Computed properties of Ni10Al2Se3S (Amm2)

Ni10Al2Se3S was built from Ni5AlSe2 (I4/mmm; itself a constructed crystal) by replacing 25% of the Se by S in an ordered pattern.

VASP relaxed the cell in r2SCAN+rVV10, with PBE PAW potentials (Al, S, Ni, Se), a 450 eV cutoff, Gaussian smearing of 0.1 eV. A copy was also relaxed with rev-vdW-DF2 (VASP).

Computing times, on virtual CPUs of a shared Intel Xeon server
Method | k-points | One run
r2SCAN+rVV10 (VASP) | 6×6×6 | 4.4 min on 16 CPUs
rev-vdW-DF2 (VASP) | 6×6×6 | 2.3 min on 6 CPUs
mBEEF (VASP) | 6×6×6 | 6.7 min on 6 CPUs
One run is the wall time to compute the 16-atom cell from scratch, at fixed geometry with those k-points, plus any analysis of its bands, orbitals and charges, which differs between methods.

The properties listed below are for a state with no moment on Ni. The formation energy's elemental references include the S8 molecule. The density of states is a broadened average over interpolated bands, and can be 20% or more from the value at the Fermi level itself.

Method | Formation energy (eV/atom) | Volume per atom (Å³) | Density of states within 0.4 eV of E_F (states/eV per atom)
r2SCAN+rVV10 | −0.456 | 14.11 | 0.51
rev-vdW-DF2 | −0.444 | 14.28 | 0.57

It has no band gap in r2SCAN+rVV10, and the states at the Fermi level are mainly Ni d.

The crystal is orthorhombic (Amm2). Its primitive cell in POSCAR format:
Ni10Al2Se3S
1.0
-3.5362 3.5362 0
-3.5361 -3.5361 0
1.7681 1.7681 9.0253
Al Ni S Se
2 10 1 3
Direct
0 0.5005 0.0011
0.5 0.0006 0.0012
0 0.0002 0.0004
0.5 0.5008 0.0016
0.7508 0.3477 0.197
0.2492 0.8492 0.197
0.7499 0.1532 0.8063
0.2501 0.6531 0.8063
0.7508 0.8492 0.197
0.2492 0.3477 0.197
0.7499 0.6531 0.8063
0.2501 0.1532 0.8063
0 0.169 0.3381
0.5 0.6803 0.3606
0.5 0.3211 0.6421
0 0.8211 0.6422